Relaxed structures from a DFT study of atomic I adsorbed on Si-terminated ZrSi2(021) (axes c < a < b)

They can include metastable forms and reference structures, such as a clean host or a free molecule. Learned potentials proposed many of the starting structures, and made any amorphous part.

A slab (ISi36Zr18), relaxed in rev-vdW-DF2 with the first 30 atoms held:
55
Lattice="9.9472 0 0 -3.7619 9.2084 0 0 0 25" pbc="T T F"
Si 2.498 0.55 6
Si 4.559 3.619 6
Si 6.621 6.689 6
Si 7.399 1.712 6.352
Si -0.487 4.781 6.352
Si 1.575 7.851 6.352
Zr 9.669 0.187 7.045
Zr 1.783 3.256 7.045
Zr 3.845 6.326 7.045
Zr 4.782 1.242 7.301
Zr 6.844 4.311 7.301
Zr -1.041 7.381 7.301
Si -0.833 2.787 7.994
Si 1.229 5.856 7.994
Si 3.291 8.926 7.994
Si 2.007 0.879 8.345
Si 4.068 3.949 8.345
Si 6.13 7.018 8.345
Si 5.917 2.707 9.291
Si -1.969 5.777 9.291
Si 0.093 8.846 9.291
Si 8.756 0.8 9.642
Si 0.871 3.869 9.642
Si 2.932 6.939 9.642
Zr 3.141 2.345 10.335
Zr 5.202 5.414 10.335
Zr -2.683 8.484 10.335
Zr 6.14 0.33 10.591
Zr 8.202 3.4 10.591
Zr 0.316 6.469 10.591
Si 0.517 1.892 11.271
Si 2.568 4.945 11.271
Si 4.628 8.027 11.273
Si -2.454 6.103 11.649
Si 5.403 3.039 11.657
Si -0.408 9.196 11.657
Si 7.241 1.808 12.584
Si -0.638 4.883 12.592
Si 1.426 7.961 12.584
Si 2.284 2.92 13.009
Si 4.288 5.962 12.997
Si -3.536 9.123 12.997
Zr 4.58 1.378 13.648
Zr 6.644 4.415 13.624
Zr -1.213 7.527 13.624
Zr -0.377 2.486 13.865
Zr 1.68 5.548 13.865
Zr 3.749 8.617 13.872
Si 6.078 7.053 14.292
Si 1.85 1.01 14.553
Si 3.889 4.044 14.553
Si 7.043 1.961 14.921
Si -0.849 5.024 14.931
Si 1.21 8.086 14.921
I 4.989 7.785 16.508

A slab (ISi36Zr18), relaxed in rev-vdW-DF2 with the first 30 atoms held:
55
Lattice="9.9472 0 0 -3.7619 9.2084 0 0 0 25" pbc="T T F"
Si 2.498 0.55 6
Si 4.559 3.619 6
Si 6.621 6.689 6
Si 7.399 1.712 6.352
Si -0.487 4.781 6.352
Si 1.575 7.851 6.352
Zr 9.669 0.187 7.045
Zr 1.783 3.256 7.045
Zr 3.845 6.326 7.045
Zr 4.782 1.242 7.301
Zr 6.844 4.311 7.301
Zr -1.041 7.381 7.301
Si -0.833 2.787 7.994
Si 1.229 5.856 7.994
Si 3.291 8.926 7.994
Si 2.007 0.879 8.345
Si 4.068 3.949 8.345
Si 6.13 7.018 8.345
Si 5.917 2.707 9.291
Si -1.969 5.777 9.291
Si 0.093 8.846 9.291
Si 8.756 0.8 9.642
Si 0.871 3.869 9.642
Si 2.932 6.939 9.642
Zr 3.141 2.345 10.335
Zr 5.202 5.414 10.335
Zr -2.683 8.484 10.335
Zr 6.14 0.33 10.591
Zr 8.202 3.4 10.591
Zr 0.316 6.469 10.591
Si 0.512 1.882 11.283
Si 2.575 4.953 11.283
Si 4.638 8.02 11.27
Si 5.392 3.041 11.647
Si -0.414 9.206 11.647
Si -2.476 6.118 11.67
Si 7.222 1.826 12.593
Si 1.402 7.971 12.593
Si -0.647 4.889 12.655
Si 2.247 2.945 12.971
Si 4.313 6.029 12.989
Si -3.588 9.075 12.989
Zr 4.556 1.394 13.641
Zr 6.558 4.436 13.617
Zr -1.265 7.599 13.617
Zr -0.388 2.482 13.873
Zr 1.679 5.559 13.873
Zr 3.724 8.634 13.86
Si 1.825 0.972 14.459
Si 3.913 4.082 14.459
Si 5.922 7.159 14.546
Si 7.022 1.969 14.931
Si 1.195 8.102 14.931
Si -1.25 5.294 15.005
I 0.663 4.009 16.305

A slab (ISi36Zr18), relaxed in rev-vdW-DF2 with the first 30 atoms held:
55
Lattice="9.9472 0 0 -3.7619 9.2084 0 0 0 25" pbc="T T F"
Si 2.498 0.55 6
Si 4.559 3.619 6
Si 6.621 6.689 6
Si 7.399 1.712 6.352
Si -0.487 4.781 6.352
Si 1.575 7.851 6.352
Zr 9.669 0.187 7.045
Zr 1.783 3.256 7.045
Zr 3.845 6.326 7.045
Zr 4.782 1.242 7.301
Zr 6.844 4.311 7.301
Zr -1.041 7.381 7.301
Si -0.833 2.787 7.994
Si 1.229 5.856 7.994
Si 3.291 8.926 7.994
Si 2.007 0.879 8.345
Si 4.068 3.949 8.345
Si 6.13 7.018 8.345
Si 5.917 2.707 9.291
Si -1.969 5.777 9.291
Si 0.093 8.846 9.291
Si 8.756 0.8 9.642
Si 0.871 3.869 9.642
Si 2.932 6.939 9.642
Zr 3.141 2.345 10.335
Zr 5.202 5.414 10.335
Zr -2.683 8.484 10.335
Zr 6.14 0.33 10.591
Zr 8.202 3.4 10.591
Zr 0.316 6.469 10.591
Si 0.51 1.888 11.279
Si 2.591 4.956 11.301
Si 4.639 8.009 11.292
Si 5.402 3.064 11.662
Si -2.498 6.121 11.667
Si -0.425 9.193 11.651
Si 7.207 1.838 12.596
Si -0.678 4.912 12.599
Si 1.402 7.964 12.584
Si 2.168 2.915 12.945
Si -3.581 9.154 12.947
Si 4.315 6.017 13.01
Zr 4.521 1.403 13.632
Zr -1.29 7.561 13.639
Zr 6.607 4.469 13.692
Zr -0.433 2.516 13.883
Zr 1.649 5.569 13.868
Zr 3.715 8.643 13.867
Si 1.784 1.03 14.53
Si 3.85 4.042 14.48
Si 5.967 7.213 14.485
Si 6.987 1.946 14.936
Si -0.862 5.068 14.94
Si 1.183 8.111 14.912
I 5.564 5.036 16.528
